Relaxed structures: In0.125Ga0.875As/AlAs0.875Sb0.125 on GaAs(001)

Each layer is strained to the substrate's lattice, and an alloy is one quasirandom cell.

A superlattice of the two layers (Al24As45Ga20In4Sb3), relaxed in r2SCAN:
96
Lattice="7.9917 0 0 0 7.9917 0 0 0 34.67" pbc="T T T"
Ga 0.024 4.038 0.693
Ga 3.973 4.022 0.687
In 0.052 7.96 0.738
Ga 3.936 7.975 0.727
As 5.994 4.1 2.064
As 5.894 7.891 2.149
As 2.001 4.009 2.167
As 2.091 0.001 2.304
Ga 2.016 2.035 3.647
In 5.982 2.021 3.604
Ga 5.972 5.977 3.623
Ga 2.016 5.968 3.652
As 7.985 5.99 5.046
As 0.082 2.004 5.122
As 3.918 2.012 5.147
As 4.001 5.975 5.078
Ga 0.013 4.011 6.504
Ga 3.986 4.007 6.512
Ga 0.014 7.977 6.499
Ga 3.983 7.977 6.508
As 5.996 0.001 7.915
As 2.01 4.009 7.919
As 5.984 3.995 7.895
As 1.997 7.981 7.938
Ga 2.013 2.013 9.334
Ga 5.981 2.015 9.326
Ga 2.012 5.982 9.333
Ga 5.978 5.978 9.322
As 7.989 2.09 10.709
As 0.005 5.906 10.685
As 4.001 2 10.784
As 3.988 5.993 10.764
Ga 0.018 4.013 12.201
Ga 3.985 4.009 12.203
In 0.002 7.981 12.205
Ga 3.993 7.98 12.196
As 5.997 4.08 13.591
As 2.093 0.004 13.707
As 2.003 3.994 13.663
As 5.896 7.906 13.688
Ga 2.02 1.991 15.105
Ga 2.02 6.001 15.093
Ga 5.973 5.968 15.136
In 5.978 2.025 15.163
As 0.024 6.013 16.524
As 0.123 1.975 16.627
As 3.973 5.989 16.565
As 3.876 1.991 16.667
Al 0.127 4.019 17.946
Al 3.87 4.016 17.988
Al 0.028 7.965 18.033
Al 3.971 7.961 18.038
Sb 6.004 4 19.448
As 5.995 7.978 19.442
As 1.989 4.021 19.515
As 2 7.96 19.492
Al 2.007 1.986 20.89
Al 5.986 1.897 20.958
Al 1.996 6 20.952
Al 5.997 6.087 20.987
As 0.017 1.979 22.317
As 3.981 1.98 22.361
As 0.009 6.006 22.386
As 3.989 6.006 22.388
Al 0.01 0.027 23.768
Al 3.986 0.003 23.807
Al 4.001 3.987 23.788
Al 7.99 3.963 23.751
As 1.976 0.024 25.187
As 6.015 0.024 25.195
As 1.98 3.969 25.194
As 6.015 3.968 25.199
Al 1.987 1.977 26.644
Al 1.902 6.01 26.555
Al 6.098 5.995 26.576
Al 6.004 1.992 26.664
As 0.012 1.978 28.089
As 3.983 1.953 28.063
As 0.017 6.02 28.096
Sb 3.988 6.022 28.084
Al 3.889 3.879 29.521
Al 0.083 3.992 29.474
Al 0.002 0.012 29.57
Al 4 0.101 29.66
As 1.978 0.034 31.039
As 1.985 3.966 31.005
Sb 5.983 3.981 31.02
As 6.018 0.031 31.059
Al 2.014 5.984 32.402
Al 1.988 2.013 32.488
Al 5.968 6.082 32.539
Al 5.998 1.927 32.593
As 0.04 5.926 33.823
As 0.026 2.076 33.925
As 3.942 6.019 33.918
As 3.965 1.983 33.967
